Relaxed structures: Fd-3m C(110) on F-43m SiC(110)

3 cells of C(110) on 2 of SiC(110), with [1-1-2] along [001]; the film is strained by −0.2% and −0.2% in the plane and +0.1% along its normal. The learned potential PET-MAD placed the film on the substrate, for up to three pairs of terminations. DFT then relaxed up to 6 Å on each side of the interface, with the rest of the substrate held and the rest of the film rigid, and the same atoms of each slab alone.

The interface (C90H6Si24), relaxed in r2SCAN+rVV10:
120
Lattice="0 4.3503 0 -6.1523 0 0 0 0 44.8" pbc="T T F"
C -3.079 1.129 6.538
C -0.002 1.129 6.538
Si -4.618 1.952 6.776
Si -1.542 1.952 6.776
Si -3.077 0.003 8.007
Si -0.001 0.003 8.007
C -4.616 3.291 8.045
C -1.54 3.291 8.045
C -3.078 1.085 9.589
C -0.002 1.085 9.589
Si -4.616 2.173 9.616
Si -1.539 2.173 9.616
Si -3.077 0.003 11.13
Si -0.001 0.003 11.13
C -4.616 3.267 11.134
C -1.54 3.267 11.134
C -3.076 1.088 12.669
C 0 1.088 12.669
Si -4.614 2.175 12.669
Si -1.538 2.175 12.669
Si -3.076 0 14.207
Si 0 0 14.207
C -4.614 3.263 14.207
C -1.538 3.263 14.207
C -3.076 1.088 15.745
C 0 1.088 15.745
Si -4.614 2.175 15.745
Si -1.538 2.175 15.745
Si -3.076 0 17.283
Si 0 0 17.283
C -4.614 3.263 17.283
C -1.538 3.263 17.283
C -3.072 1.101 18.803
C -0.009 1.084 18.823
Si -4.62 2.17 18.811
Si -1.536 2.187 18.846
Si -3.078 0.009 20.322
C -4.601 3.284 20.316
Si -6.151 0 20.371
C -1.549 3.269 20.428
C -6.131 1.183 21.817
C -3.094 1.029 21.872
Si -4.626 2.254 21.857
Si -1.565 2.076 21.959
C -4.754 3.471 23.338
Si -3.021 4.077 23.275
Si -5.756 0.63 23.513
C -1.813 2.586 23.733
C -5.186 3.001 24.738
C -4.599 1.643 24.8
C -2.947 1.777 24.831
C -0.651 3.098 24.823
C -0.941 0.245 24.862
C -2.461 0.376 24.858
C -5.08 0.949 26.098
C -0.465 0.971 26.11
C -1.022 2.417 26.118
C -2.543 2.459 26.117
C -4.606 3.848 26.053
C -3.049 3.906 26.075
C -2.547 0.265 27.349
C -5.102 3.134 27.335
C -0.996 0.247 27.353
C -4.581 1.688 27.352
C -3.06 1.713 27.357
C -0.486 3.148 27.352
C -5.101 0.975 28.607
C -0.487 0.975 28.607
C -2.537 2.425 28.607
C -0.999 2.425 28.607
C -4.588 3.875 28.607
C -3.05 3.875 28.607
C -2.537 0.25 29.867
C -0.999 0.25 29.867
C -4.588 1.7 29.867
C -3.05 1.7 29.867
C -5.101 3.15 29.867
C -0.487 3.15 29.867
C -5.101 0.975 31.127
C -0.487 0.975 31.127
C -2.537 2.425 31.127
C -0.999 2.425 31.127
C -4.588 3.875 31.127
C -3.05 3.875 31.127
C -2.537 0.25 32.387
C -0.999 0.25 32.387
C -4.588 1.7 32.387
C -3.05 1.7 32.387
C -5.101 3.15 32.387
C -0.487 3.15 32.387
C -5.101 0.975 33.648
C -0.487 0.975 33.648
C -2.537 2.425 33.648
C -0.999 2.425 33.648
C -4.588 3.875 33.648
C -3.05 3.875 33.648
C -2.537 0.25 34.902
C -0.999 0.251 34.902
C -4.588 1.7 34.902
C -3.05 1.701 34.902
C -5.1 3.151 34.902
C -0.487 3.15 34.902
C -5.102 0.973 36.158
C -0.485 0.978 36.158
C -2.535 2.428 36.158
C -1 2.423 36.158
C -4.586 3.878 36.158
C -3.051 3.873 36.158
C -1.009 0.237 37.387
C -2.526 0.266 37.387
C -4.577 1.716 37.387
C -3.059 1.687 37.387
C -5.11 3.137 37.387
C -0.475 3.166 37.387
H -0.661 0.728 38.297
H -4.923 1.225 38.298
H -2.712 2.178 38.297
H -0.822 2.675 38.298
H -4.763 3.628 38.297
H -2.872 4.125 38.298

The strained slab of Fd-3m C(110) alone (C66H6), relaxed in r2SCAN+rVV10:
72
Lattice="0 4.3503 0 -6.1523 0 0 0 0 26.88" pbc="T T F"
C -1.048 0.158 6.801
C -2.464 0.33 6.797
C -3.099 1.607 6.804
C -4.515 1.778 6.794
C -5.15 3.055 6.803
C -0.414 3.229 6.803
C -5.106 0.943 7.853
C -0.456 0.996 7.852
C -2.504 2.447 7.855
C -1.006 2.392 7.859
C -3.055 3.842 7.854
C -4.556 3.895 7.856
C -2.524 0.244 9.145
C -0.985 0.239 9.145
C -4.576 1.695 9.145
C -3.039 1.694 9.147
C -5.09 3.142 9.148
C -0.472 3.142 9.149
C -5.087 0.97 10.401
C -0.473 0.97 10.401
C -2.524 2.42 10.401
C -0.986 2.42 10.401
C -4.574 3.87 10.401
C -3.036 3.87 10.401
C -2.524 0.245 11.661
C -0.986 0.245 11.661
C -4.574 1.695 11.661
C -3.036 1.695 11.661
C -5.087 3.145 11.661
C -0.473 3.145 11.661
C -5.087 0.97 12.921
C -0.473 0.97 12.921
C -2.524 2.42 12.921
C -0.986 2.42 12.921
C -4.574 3.87 12.921
C -3.036 3.87 12.921
C -2.524 0.245 14.181
C -0.986 0.245 14.181
C -4.574 1.695 14.181
C -3.036 1.695 14.181
C -5.087 3.145 14.181
C -0.473 3.145 14.181
C -5.087 0.97 15.441
C -0.473 0.97 15.441
C -2.524 2.42 15.441
C -0.986 2.42 15.441
C -4.574 3.87 15.441
C -3.036 3.87 15.441
C -2.524 0.245 16.695
C -0.985 0.246 16.695
C -4.574 1.695 16.695
C -3.036 1.696 16.695
C -5.087 3.146 16.695
C -0.473 3.145 16.695
C -5.088 0.968 17.952
C -0.471 0.973 17.951
C -2.522 2.423 17.951
C -0.987 2.418 17.952
C -4.573 3.873 17.951
C -3.038 3.869 17.952
C -0.995 0.232 19.18
C -2.513 0.261 19.181
C -4.563 1.711 19.181
C -3.046 1.682 19.18
C -5.097 3.132 19.18
C -0.462 3.161 19.181
H -0.647 0.724 20.091
H -4.91 1.22 20.092
H -2.698 2.174 20.091
H -0.808 2.67 20.092
H -4.749 3.624 20.091
H -2.859 4.121 20.092
